Relaxed structures from a DFT study of Cu at the coincidence interface of Al(111) with Ti-terminated TiN(111)

They can include metastable forms and reference structures, such as a clean host or a free molecule. Learned potentials proposed many of the starting structures, and made any amorphous part.

A slab (Al77CuN36Ti48, net moment 6.4 μB), relaxed in r2SCAN with the first 37 atoms held:
162
Lattice="9.8873 2.4465 0 -7.0623 7.3394 0 0 0 34.39" pbc="T T F"
N 0.51 1.651 12.613
N 8.289 2.085 12.632
N -2.309 2.472 12.582
N 5.453 2.889 12.619
N 2.589 3.69 12.619
N -0.232 4.516 12.582
N -3.04 5.293 12.582
N 4.727 5.708 12.613
N -5.85 6.095 12.632
N 1.868 6.548 12.632
N -0.93 7.368 12.613
N -3.735 8.148 12.619
Ti 4.965 1.277 13.782
Ti 2.176 2.038 13.782
Ti -0.648 2.907 13.762
Ti 7.121 3.331 13.797
Ti -3.494 3.637 13.762
Ti 4.229 4.073 13.782
Ti 1.372 4.914 13.797
Ti -1.438 5.737 13.762
Ti -4.186 6.482 13.797
Ti 3.514 6.868 13.76
Ti -6.95 7.361 13.76
Ti 0.68 7.838 13.76
Al 3.79 2.463 16.039
Al 6.525 2.105 16.068
Al -1.913 2.465 16.087
Al 0.879 2.618 16.066
Al -0.423 4.862 16.087
Al 5.38 4.905 16.066
Al -3.244 4.954 16.087
Al 2.732 5.011 16.068
Al -1.952 7.204 16.066
Al -4.95 7.612 16.068
Al 9.144 2.447 16.217
Al 1.126 7.108 16.217
Al 3.923 7.62 16.217
Cu 5.436 2.872 4.614
Ti 0.022 0.016 6.497
Ti 4.965 1.238 6.514
Ti 2.151 2.058 6.491
Ti -0.685 2.872 6.496
Ti 7.089 3.281 6.515
Ti -3.512 3.679 6.493
Ti 4.255 4.098 6.514
Ti 1.437 4.907 6.497
Ti -1.388 5.73 6.496
Ti -4.214 6.545 6.497
Ti 3.556 6.948 6.498
Ti 0.723 7.772 6.494
N 1.671 0.425 7.641
N -1.14 1.243 7.646
N 6.616 1.65 7.648
N 3.789 2.463 7.649
N 0.965 3.276 7.64
N -1.863 4.096 7.637
N 5.908 4.502 7.646
N -4.684 4.908 7.639
N 3.072 5.326 7.649
N 0.26 6.137 7.639
N -2.57 6.938 7.648
N 2.375 8.169 7.64
Ti 3.319 0.83 8.866
Ti 0.497 1.647 8.859
Ti 8.267 2.058 8.865
Ti -2.326 2.461 8.862
Ti 5.438 2.871 8.871
Ti 2.612 3.689 8.866
Ti -0.212 4.505 8.856
Ti -3.04 5.317 8.857
Ti 4.727 5.723 8.864
Ti -5.863 6.13 8.859
Ti 1.905 6.543 8.861
Ti -0.921 7.358 8.864
N 0.031 0.015 10.133
N 4.968 1.243 10.137
N 2.146 2.053 10.134
N -0.677 2.871 10.124
N 7.091 3.282 10.133
N -3.511 3.682 10.124
N 4.255 4.094 10.137
N 1.43 4.913 10.13
N -1.392 5.727 10.124
N -4.214 6.534 10.13
N 3.548 6.946 10.133
N 0.728 7.771 10.133
Ti -1.145 1.236 11.403
Ti 6.62 1.66 11.401
Ti 3.79 2.463 11.402
Ti 0.969 3.275 11.396
Ti -1.861 4.093 11.383
Ti 5.904 4.5 11.398
Ti -4.693 4.903 11.401
Ti 3.07 5.316 11.401
Ti 0.258 6.142 11.401
Ti -2.565 6.952 11.398
Ti -5.383 7.753 11.399
Ti 2.377 8.172 11.405
Al -0.464 1.649 18.427
Al 5.185 1.634 18.418
Al 2.377 1.672 18.416
Al -1.859 4.095 18.412
Al 0.998 4.096 18.403
Al 3.814 4.091 18.42
Al 6.601 4.071 18.409
Al -0.437 6.525 18.423
Al -3.287 6.564 18.404
Al 5.214 6.559 18.426
Al 2.43 6.534 18.479
Al -6.112 6.59 18.48
Al 0.932 8.953 18.482
Al 0.962 0.854 20.743
Al -0.447 3.287 20.702
Al 2.38 3.286 20.735
Al 5.194 3.285 20.735
Al 8.011 3.287 20.724
Al -4.675 5.742 20.724
Al -1.866 5.732 20.703
Al 0.963 5.72 20.726
Al 3.802 5.726 20.747
Al 6.614 5.729 20.703
Al -3.278 8.187 20.734
Al -0.467 8.17 20.742
Al 2.377 8.178 20.751
Al -1.872 2.485 23.02
Al 0.947 2.489 23.045
Al 6.596 2.477 23.047
Al 9.422 2.494 23.035
Al -3.282 4.929 23.023
Al -0.458 4.921 23.017
Al 2.377 4.926 23.048
Al 5.198 4.932 23.046
Al -4.7 7.388 23.05
Al -1.873 7.366 23.043
Al 0.954 7.361 23.033
Al 3.791 7.38 23.037
Al 3.777 2.483 23.068
Al -0.526 1.676 25.346
Al -1.871 4.115 25.343
Al 0.975 4.114 25.325
Al 6.591 4.104 25.334
Al -0.429 6.501 25.333
Al -6.154 6.633 25.329
Al -3.296 6.583 25.332
Al 2.435 6.566 25.323
Al 0.914 8.949 25.32
Al 5.175 1.622 25.372
Al 2.335 1.709 25.369
Al 3.829 4.126 25.376
Al 5.224 6.629 25.362
Al 0.757 1.37 27.714
Al -2.078 2.449 27.663
Al 5.454 3.063 27.697
Al 2.425 3.585 27.683
Al -0.305 4.753 27.659
Al -3.114 5.14 27.672
Al 4.443 5.609 27.745
Al -0.801 7.684 27.729
Al -3.541 8.097 27.683
Al 8.43 2.138 27.895
Al 1.799 6.606 27.915
Al 4.101 8.384 27.877

A slab (Al76CuN36Ti48, net moment 7.2 μB), relaxed in r2SCAN with the first 37 atoms held:
161
Lattice="9.8873 2.4465 0 -7.0623 7.3394 0 0 0 34.39" pbc="T T F"
N 0.51 1.651 12.613
N 8.289 2.085 12.632
N -2.309 2.472 12.582
N 5.453 2.889 12.619
N 2.589 3.69 12.619
N -0.232 4.516 12.582
N -3.04 5.293 12.582
N 4.727 5.708 12.613
N -5.85 6.095 12.632
N 1.868 6.548 12.632
N -0.93 7.368 12.613
N -3.735 8.148 12.619
Ti 4.965 1.277 13.782
Ti 2.176 2.038 13.782
Ti -0.648 2.907 13.762
Ti 7.121 3.331 13.797
Ti -3.494 3.637 13.762
Ti 4.229 4.073 13.782
Ti 1.372 4.914 13.797
Ti -1.438 5.737 13.762
Ti -4.186 6.482 13.797
Ti 3.514 6.868 13.76
Ti -6.95 7.361 13.76
Ti 0.68 7.838 13.76
Al 3.79 2.463 16.039
Al 6.525 2.105 16.068
Al -1.913 2.465 16.087
Al 0.879 2.618 16.066
Al -0.423 4.862 16.087
Al 5.38 4.905 16.066
Al -3.244 4.954 16.087
Al 2.732 5.011 16.068
Al -1.952 7.204 16.066
Al -4.95 7.612 16.068
Al 9.144 2.447 16.217
Al 1.126 7.108 16.217
Al 3.923 7.62 16.217
Ti 0.024 0.018 6.502
Ti 4.966 1.243 6.5
Ti 2.143 2.056 6.5
Ti -0.682 2.871 6.501
Ti 7.084 3.28 6.501
Ti -3.51 3.687 6.501
Ti 4.259 4.094 6.5
Ti 1.435 4.91 6.502
Ti -1.39 5.728 6.501
Ti -4.214 6.543 6.502
Ti 3.553 6.948 6.502
Ti 0.728 7.766 6.502
N 1.672 0.423 7.645
N -1.152 1.24 7.643
N 6.615 1.65 7.645
N 3.789 2.463 7.647
N 0.965 3.279 7.644
N -1.86 4.094 7.641
N 5.907 4.502 7.644
N -4.687 4.908 7.643
N 3.08 5.317 7.645
N 0.258 6.135 7.643
N -2.567 6.949 7.644
N 2.377 8.172 7.644
Ti 3.319 0.832 8.865
Ti 0.497 1.647 8.862
Ti 8.265 2.056 8.863
Ti -2.329 2.462 8.86
Ti 5.438 2.871 8.864
Ti 2.612 3.687 8.864
Ti -0.212 4.505 8.86
Ti -3.04 5.316 8.86
Ti 4.729 5.723 8.862
Ti -5.863 6.13 8.863
Ti 1.904 6.543 8.864
Ti -0.92 7.359 8.862
N 0.029 0.014 10.134
N 4.968 1.244 10.135
N 2.145 2.052 10.135
N -0.679 2.871 10.124
N 7.09 3.282 10.13
N -3.511 3.683 10.125
N 4.256 4.093 10.135
N 1.431 4.912 10.131
N -1.391 5.729 10.124
N -4.214 6.536 10.131
N 3.549 6.945 10.134
N 0.729 7.77 10.134
Ti -1.146 1.236 11.402
Ti 6.62 1.66 11.4
Ti 3.79 2.462 11.402
Ti 0.968 3.274 11.398
Ti -1.86 4.094 11.385
Ti 5.904 4.5 11.397
Ti -4.692 4.904 11.402
Ti 3.07 5.315 11.4
Ti 0.258 6.141 11.402
Ti -2.565 6.953 11.397
Ti -5.383 7.753 11.401
Ti 2.377 8.171 11.406
Al 5.181 1.641 18.423
Al -0.466 1.651 18.432
Al 2.371 1.675 18.419
Al -1.861 4.099 18.419
Al 0.994 4.104 18.405
Al 3.808 4.096 18.425
Al 6.599 4.079 18.414
Al -0.445 6.531 18.426
Al -3.297 6.567 18.403
Al 5.204 6.564 18.43
Al 2.422 6.539 18.495
Al -6.123 6.591 18.485
Al 0.928 8.953 18.488
Al -0.458 3.295 20.715
Al 2.365 3.299 20.739
Al 5.187 3.287 20.737
Al 8.004 3.292 20.726
Al -4.694 5.741 20.732
Al -1.877 5.742 20.709
Al 6.604 5.728 20.711
Al -3.294 8.189 20.733
Al 0.951 0.859 20.751
Al 0.949 5.735 20.751
Al 3.792 5.728 20.765
Al -0.474 8.175 20.757
Al 2.362 8.181 20.779
Al -1.878 2.491 23.037
Al 3.757 2.493 23.05
Al 6.591 2.485 23.047
Al 9.415 2.495 23.034
Al -3.305 4.927 23.041
Al -0.483 4.932 23.035
Al 5.198 4.92 23.045
Al -4.719 7.371 23.049
Al 0.933 2.495 23.056
Al 2.35 4.955 23.059
Al -1.884 7.381 23.055
Al 0.958 7.382 23.086
Al 3.746 7.36 23.061
Al 2.321 1.678 25.332
Al 5.166 1.675 25.337
Al -1.888 4.132 25.332
Al 0.95 4.158 25.329
Al 3.749 4.154 25.323
Al -6.163 6.516 25.331
Al -3.314 6.561 25.325
Al -0.441 6.582 25.329
Cu 2.311 6.551 25.277
Al 5.142 6.552 25.321
Al -0.5 1.662 25.361
Al 6.608 4.111 25.357
Al 0.949 9.017 25.358
Al 0.91 0.848 27.625
Al -0.467 3.303 27.623
Al 2.393 3.307 27.634
Al 5.171 3.327 27.629
Al -4.723 5.742 27.64
Al 0.931 5.73 27.619
Al -1.891 5.773 27.648
Al 3.672 5.805 27.574
Al 6.557 5.766 27.621
Al -3.341 8.188 27.641
Al -0.496 8.213 27.641
Al 2.311 8.178 27.594

A slab (Al77N36Ti48, net moment 7.2 μB), relaxed in r2SCAN with the first 37 atoms held:
161
Lattice="9.8873 2.4465 0 -7.0623 7.3394 0 0 0 34.39" pbc="T T F"
N 0.51 1.651 12.613
N 8.289 2.085 12.632
N -2.309 2.472 12.582
N 5.453 2.889 12.619
N 2.589 3.69 12.619
N -0.232 4.516 12.582
N -3.04 5.293 12.582
N 4.727 5.708 12.613
N -5.85 6.095 12.632
N 1.868 6.548 12.632
N -0.93 7.368 12.613
N -3.735 8.148 12.619
Ti 4.965 1.277 13.782
Ti 2.176 2.038 13.782
Ti -0.648 2.907 13.762
Ti 7.121 3.331 13.797
Ti -3.494 3.637 13.762
Ti 4.229 4.073 13.782
Ti 1.372 4.914 13.797
Ti -1.438 5.737 13.762
Ti -4.186 6.482 13.797
Ti 3.514 6.868 13.76
Ti -6.95 7.361 13.76
Ti 0.68 7.838 13.76
Al 3.79 2.463 16.039
Al 6.525 2.105 16.068
Al -1.913 2.465 16.087
Al 0.879 2.618 16.066
Al -0.423 4.862 16.087
Al 5.38 4.905 16.066
Al -3.244 4.954 16.087
Al 2.732 5.011 16.068
Al -1.952 7.204 16.066
Al -4.95 7.612 16.068
Al 9.144 2.447 16.217
Al 1.126 7.108 16.217
Al 3.923 7.62 16.217
Ti 0.024 0.018 6.505
Ti 4.966 1.243 6.503
Ti 2.143 2.056 6.503
Ti -0.683 2.871 6.504
Ti 7.083 3.28 6.504
Ti -3.51 3.687 6.504
Ti 4.259 4.094 6.503
Ti 1.435 4.909 6.504
Ti -1.39 5.727 6.504
Ti -4.214 6.543 6.504
Ti 3.553 6.948 6.505
Ti 0.728 7.766 6.505
N 1.672 0.423 7.648
N -1.152 1.24 7.645
N 6.615 1.65 7.648
N 3.789 2.463 7.649
N 0.965 3.279 7.647
N -1.861 4.094 7.644
N 5.907 4.502 7.647
N -4.687 4.908 7.645
N 3.08 5.317 7.648
N 0.257 6.135 7.645
N -2.567 6.949 7.647
N 2.377 8.171 7.646
Ti 3.318 0.832 8.867
Ti 0.497 1.647 8.864
Ti 8.265 2.056 8.865
Ti -2.329 2.461 8.862
Ti 5.438 2.871 8.867
Ti 2.612 3.687 8.867
Ti -0.212 4.505 8.863
Ti -3.04 5.316 8.862
Ti 4.729 5.723 8.864
Ti -5.863 6.13 8.866
Ti 1.904 6.543 8.866
Ti -0.92 7.359 8.864
N 0.028 0.014 10.136
N 4.968 1.244 10.136
N 2.145 2.052 10.136
N -0.679 2.871 10.126
N 7.089 3.281 10.132
N -3.511 3.683 10.126
N 4.256 4.093 10.136
N 1.431 4.912 10.132
N -1.392 5.729 10.126
N -4.214 6.535 10.132
N 3.549 6.945 10.136
N 0.729 7.77 10.136
Ti -1.146 1.236 11.403
Ti 6.62 1.66 11.401
Ti 3.79 2.462 11.402
Ti 0.968 3.274 11.398
Ti -1.861 4.094 11.386
Ti 5.904 4.5 11.398
Ti -4.693 4.904 11.403
Ti 3.07 5.315 11.401
Ti 0.258 6.141 11.403
Ti -2.565 6.952 11.398
Ti -5.383 7.752 11.401
Ti 2.377 8.171 11.407
Al 5.184 1.641 18.42
Al -0.462 1.652 18.431
Al 2.375 1.674 18.416
Al -1.862 4.097 18.417
Al 0.994 4.102 18.403
Al 3.811 4.094 18.423
Al 6.603 4.078 18.411
Al -0.444 6.529 18.423
Al -3.292 6.565 18.403
Al 5.21 6.564 18.429
Al 2.426 6.539 18.487
Al -6.116 6.594 18.484
Al 0.932 8.955 18.486
Al -0.455 3.295 20.716
Al 2.37 3.294 20.733
Al 5.194 3.287 20.737
Al 8.011 3.291 20.727
Al -4.687 5.743 20.727
Al -1.874 5.739 20.708
Al 0.952 5.731 20.735
Al 6.609 5.729 20.711
Al -3.289 8.19 20.729
Al -0.472 8.175 20.748
Al 0.954 0.861 20.753
Al 3.799 5.727 20.751
Al 2.369 8.182 20.766
Al -1.874 2.493 23.038
Al 3.762 2.49 23.048
Al 6.588 2.494 23.044
Al 9.42 2.486 23.041
Al -3.288 4.93 23.039
Al -0.468 4.935 23.041
Al 2.359 4.933 23.04
Al -4.708 7.378 23.045
Al -1.886 7.386 23.047
Al 3.774 7.374 23.041
Al 0.935 2.483 23.054
Al 5.196 4.93 23.051
Al 0.938 7.395 23.056
Al 2.334 1.679 25.339
Al 5.169 1.68 25.342
Al -1.882 4.133 25.343
Al 0.936 4.123 25.341
Al 3.771 4.13 25.34
Al -6.126 6.566 25.344
Al -3.303 6.572 25.331
Al -0.475 6.582 25.339
Al 2.342 6.571 25.339
Al 5.189 6.561 25.339
Al -0.495 1.671 25.37
Al 6.615 4.116 25.367
Al 0.939 9.048 25.366
Al 5.191 3.315 27.644
Al 0.919 0.866 27.653
Al -0.485 3.297 27.654
Al 2.394 3.315 27.652
Al -4.71 5.74 27.662
Al 0.913 5.713 27.666
Al -1.89 5.777 27.673
Al 3.72 5.793 27.658
Al 6.585 5.755 27.652
Al -3.334 8.193 27.654
Al -0.477 8.214 27.657
Al 2.328 8.225 27.652

A slab (Al77CuN36Ti48, net moment 6.4 μB), relaxed in r2SCAN with the first 37 atoms held:
162
Lattice="9.8873 2.4465 0 -7.0623 7.3394 0 0 0 34.39" pbc="T T F"
N 0.51 1.651 12.613
N 8.289 2.085 12.632
N -2.309 2.472 12.582
N 5.453 2.889 12.619
N 2.589 3.69 12.619
N -0.232 4.516 12.582
N -3.04 5.293 12.582
N 4.727 5.708 12.613
N -5.85 6.095 12.632
N 1.868 6.548 12.632
N -0.93 7.368 12.613
N -3.735 8.148 12.619
Ti 4.965 1.277 13.782
Ti 2.176 2.038 13.782
Ti -0.648 2.907 13.762
Ti 7.121 3.331 13.797
Ti -3.494 3.637 13.762
Ti 4.229 4.073 13.782
Ti 1.372 4.914 13.797
Ti -1.438 5.737 13.762
Ti -4.186 6.482 13.797
Ti 3.514 6.868 13.76
Ti -6.95 7.361 13.76
Ti 0.68 7.838 13.76
Al 3.79 2.463 16.039
Al 6.525 2.105 16.068
Al -1.913 2.465 16.087
Al 0.879 2.618 16.066
Al -0.423 4.862 16.087
Al 5.38 4.905 16.066
Al -3.244 4.954 16.087
Al 2.732 5.011 16.068
Al -1.952 7.204 16.066
Al -4.95 7.612 16.068
Al 9.144 2.447 16.217
Al 1.126 7.108 16.217
Al 3.923 7.62 16.217
Cu -1.861 4.095 4.599
Ti 0.022 0.023 6.498
Ti 4.968 1.238 6.496
Ti 2.138 2.058 6.496
Ti -0.687 2.876 6.513
Ti 7.084 3.283 6.491
Ti -3.504 3.689 6.514
Ti 4.263 4.098 6.496
Ti 1.434 4.909 6.491
Ti -1.391 5.722 6.514
Ti -4.212 6.541 6.492
Ti 3.559 6.947 6.498
Ti 0.725 7.762 6.498
N 1.676 0.419 7.64
N -1.154 1.234 7.642
N 6.617 1.655 7.64
N 3.789 2.464 7.642
N 0.971 3.28 7.644
N 5.906 4.496 7.644
N -4.69 4.913 7.642
N 3.076 5.316 7.64
N 0.263 6.136 7.642
N -2.571 6.953 7.644
N 2.377 8.172 7.64
N -1.86 4.095 7.673
Ti 3.318 0.831 8.86
Ti 0.498 1.646 8.863
Ti 8.264 2.057 8.859
Ti -2.331 2.454 8.867
Ti 5.439 2.87 8.86
Ti 2.612 3.688 8.86
Ti -0.204 4.507 8.867
Ti -3.046 5.322 8.868
Ti 4.727 5.723 8.863
Ti -5.862 6.131 8.859
Ti 1.905 6.542 8.859
Ti -0.919 7.361 8.863
N 0.028 0.015 10.133
N 4.967 1.244 10.133
N 2.145 2.053 10.134
N -0.678 2.87 10.126
N 7.089 3.278 10.131
N -3.511 3.683 10.126
N 4.257 4.092 10.134
N 1.434 4.913 10.131
N -1.391 5.73 10.126
N -4.216 6.538 10.131
N 3.55 6.945 10.133
N 0.729 7.769 10.133
Ti -1.145 1.236 11.402
Ti 6.62 1.66 11.399
Ti 3.79 2.463 11.399
Ti 0.968 3.274 11.398
Ti -1.86 4.094 11.386
Ti 5.903 4.5 11.397
Ti -4.693 4.904 11.402
Ti 3.07 5.315 11.399
Ti 0.258 6.142 11.402
Ti -2.565 6.953 11.397
Ti -5.383 7.753 11.399
Ti 2.377 8.171 11.405
Al -0.464 1.648 18.427
Al 5.185 1.634 18.418
Al 2.377 1.672 18.416
Al -1.859 4.094 18.412
Al 0.998 4.096 18.403
Al 3.814 4.091 18.42
Al 6.601 4.071 18.409
Al -0.437 6.524 18.423
Al -3.287 6.564 18.404
Al 5.214 6.559 18.426
Al 2.43 6.534 18.479
Al -6.112 6.59 18.48
Al 0.932 8.953 18.482
Al 0.962 0.854 20.743
Al -0.448 3.287 20.702
Al 2.38 3.286 20.735
Al 5.194 3.285 20.734
Al 8.01 3.287 20.724
Al -4.675 5.742 20.724
Al -1.866 5.732 20.703
Al 0.963 5.72 20.726
Al 3.802 5.726 20.747
Al 6.614 5.729 20.703
Al -3.278 8.187 20.734
Al -0.467 8.17 20.742
Al 2.377 8.178 20.751
Al -1.872 2.485 23.02
Al 0.947 2.489 23.045
Al 6.596 2.477 23.047
Al 9.422 2.494 23.035
Al -3.282 4.929 23.023
Al -0.458 4.921 23.017
Al 2.377 4.926 23.048
Al 5.198 4.932 23.046
Al -4.7 7.388 23.05
Al -1.874 7.366 23.043
Al 0.954 7.361 23.033
Al 3.791 7.38 23.037
Al 3.777 2.483 23.068
Al -0.526 1.676 25.346
Al -1.871 4.115 25.343
Al 0.975 4.114 25.325
Al 6.59 4.104 25.334
Al -0.429 6.501 25.334
Al -6.154 6.633 25.329
Al -3.296 6.583 25.332
Al 2.435 6.566 25.323
Al 0.914 8.949 25.32
Al 5.175 1.622 25.372
Al 2.335 1.709 25.369
Al 3.829 4.126 25.376
Al 5.224 6.629 25.362
Al 0.756 1.37 27.714
Al -2.078 2.449 27.663
Al 5.454 3.063 27.697
Al 2.425 3.584 27.683
Al -0.305 4.752 27.659
Al -3.115 5.139 27.672
Al 4.442 5.61 27.745
Al -0.802 7.684 27.729
Al -3.542 8.097 27.683
Al 8.429 2.138 27.896
Al 1.798 6.606 27.915
Al 4.1 8.383 27.877

A slab (Al76CuN36Ti48, net moment 7.2 μB), relaxed in r2SCAN with the first 37 atoms held:
161
Lattice="9.8873 2.4465 0 -7.0623 7.3394 0 0 0 34.39" pbc="T T F"
N 0.51 1.651 12.613
N 8.289 2.085 12.632
N -2.309 2.472 12.582
N 5.453 2.889 12.619
N 2.589 3.69 12.619
N -0.232 4.516 12.582
N -3.04 5.293 12.582
N 4.727 5.708 12.613
N -5.85 6.095 12.632
N 1.868 6.548 12.632
N -0.93 7.368 12.613
N -3.735 8.148 12.619
Ti 4.965 1.277 13.782
Ti 2.176 2.038 13.782
Ti -0.648 2.907 13.762
Ti 7.121 3.331 13.797
Ti -3.494 3.637 13.762
Ti 4.229 4.073 13.782
Ti 1.372 4.914 13.797
Ti -1.438 5.737 13.762
Ti -4.186 6.482 13.797
Ti 3.514 6.868 13.76
Ti -6.95 7.361 13.76
Ti 0.68 7.838 13.76
Al 3.79 2.463 16.039
Al 6.525 2.105 16.068
Al -1.913 2.465 16.087
Al 0.879 2.618 16.066
Al -0.423 4.862 16.087
Al 5.38 4.905 16.066
Al -3.244 4.954 16.087
Al 2.732 5.011 16.068
Al -1.952 7.204 16.066
Al -4.95 7.612 16.068
Al 9.144 2.447 16.217
Al 1.126 7.108 16.217
Al 3.923 7.62 16.217
Ti 0.024 0.018 6.502
Ti 4.966 1.243 6.5
Ti 2.143 2.056 6.5
Ti -0.682 2.871 6.501
Ti 7.084 3.28 6.501
Ti -3.509 3.687 6.501
Ti 4.259 4.094 6.5
Ti 1.436 4.909 6.501
Ti -1.39 5.728 6.501
Ti -4.214 6.543 6.501
Ti 3.553 6.948 6.502
Ti 0.728 7.766 6.502
N 1.673 0.423 7.645
N -1.152 1.24 7.643
N 6.616 1.65 7.645
N 3.79 2.463 7.647
N 0.966 3.279 7.644
N -1.86 4.094 7.641
N 5.908 4.502 7.644
N -4.687 4.908 7.643
N 3.081 5.317 7.645
N 0.258 6.135 7.643
N -2.567 6.949 7.644
N 2.377 8.172 7.644
Ti 3.319 0.832 8.865
Ti 0.497 1.647 8.863
Ti 8.265 2.056 8.863
Ti -2.329 2.462 8.86
Ti 5.438 2.871 8.864
Ti 2.612 3.687 8.865
Ti -0.212 4.505 8.86
Ti -3.04 5.316 8.86
Ti 4.729 5.723 8.862
Ti -5.863 6.13 8.863
Ti 1.904 6.543 8.863
Ti -0.919 7.359 8.862
N 0.029 0.014 10.134
N 4.968 1.244 10.135
N 2.145 2.052 10.135
N -0.679 2.871 10.124
N 7.09 3.282 10.13
N -3.511 3.683 10.124
N 4.256 4.093 10.135
N 1.431 4.912 10.131
N -1.391 5.729 10.124
N -4.214 6.535 10.131
N 3.549 6.945 10.134
N 0.729 7.77 10.134
Ti -1.146 1.236 11.402
Ti 6.62 1.659 11.4
Ti 3.79 2.462 11.402
Ti 0.968 3.274 11.397
Ti -1.86 4.093 11.385
Ti 5.904 4.5 11.397
Ti -4.692 4.904 11.402
Ti 3.07 5.315 11.4
Ti 0.258 6.141 11.402
Ti -2.565 6.952 11.397
Ti -5.383 7.753 11.401
Ti 2.378 8.172 11.406
Al -0.472 1.648 18.426
Al 5.178 1.643 18.417
Al 2.367 1.68 18.416
Al -1.87 4.096 18.416
Al 0.986 4.109 18.405
Al 3.805 4.101 18.424
Al 6.596 4.074 18.414
Al -0.447 6.536 18.425
Al -3.301 6.567 18.4
Al 5.205 6.56 18.432
Al 2.424 6.541 18.486
Al -6.12 6.587 18.479
Al 0.928 8.956 18.483
Al 0.95 0.857 20.743
Al -0.466 3.292 20.702
Al 2.366 3.3 20.731
Al 5.183 3.295 20.739
Al 8.001 3.293 20.732
Al -4.688 5.746 20.733
Al -1.883 5.741 20.705
Al 0.952 5.739 20.724
Al 6.6 5.735 20.725
Al -3.297 8.2 20.727
Al -0.485 8.188 20.741
Al 3.794 5.733 20.759
Al 2.367 8.184 20.751
Al 0.929 2.488 23.033
Al -0.478 4.931 22.988
Al 2.351 4.93 23.044
Al -1.906 7.386 23.011
Al 0.929 7.395 22.994
Al -1.906 2.489 23.073
Al 3.754 2.507 23.065
Al 6.579 2.504 23.062
Al 9.409 2.496 23.055
Al -3.311 4.933 23.078
Al 5.169 4.932 23.088
Al -4.7 7.381 23.059
Al 3.77 7.384 23.058
Al -0.509 1.664 25.348
Al 2.332 1.717 25.34
Al 5.154 1.657 25.282
Al 0.949 4.102 25.298
Al -1.842 4.152 25.316
Al -6.069 6.597 25.342
Al -0.489 6.567 25.251
Al 2.298 6.617 25.254
Al -3.319 6.539 25.448
Al 5.144 6.541 25.434
Al 0.935 9.051 25.371
Al 6.56 4.146 25.48
Al 3.75 4.155 25.474
Cu 0.838 7.347 27.277
Al -0.216 4.949 27.599
Al -1.74 7.356 27.579
Al 4.77 2.665 27.739
Al 2.233 3.509 27.721
Al 3.094 6.13 27.735
Al 2.52 0.647 27.776
Al 7.456 2.954 27.798
Al -2.544 3.343 27.769
Al -4.502 5.285 27.843
Al 2.777 8.94 27.789
Al -0.031 1.997 27.947
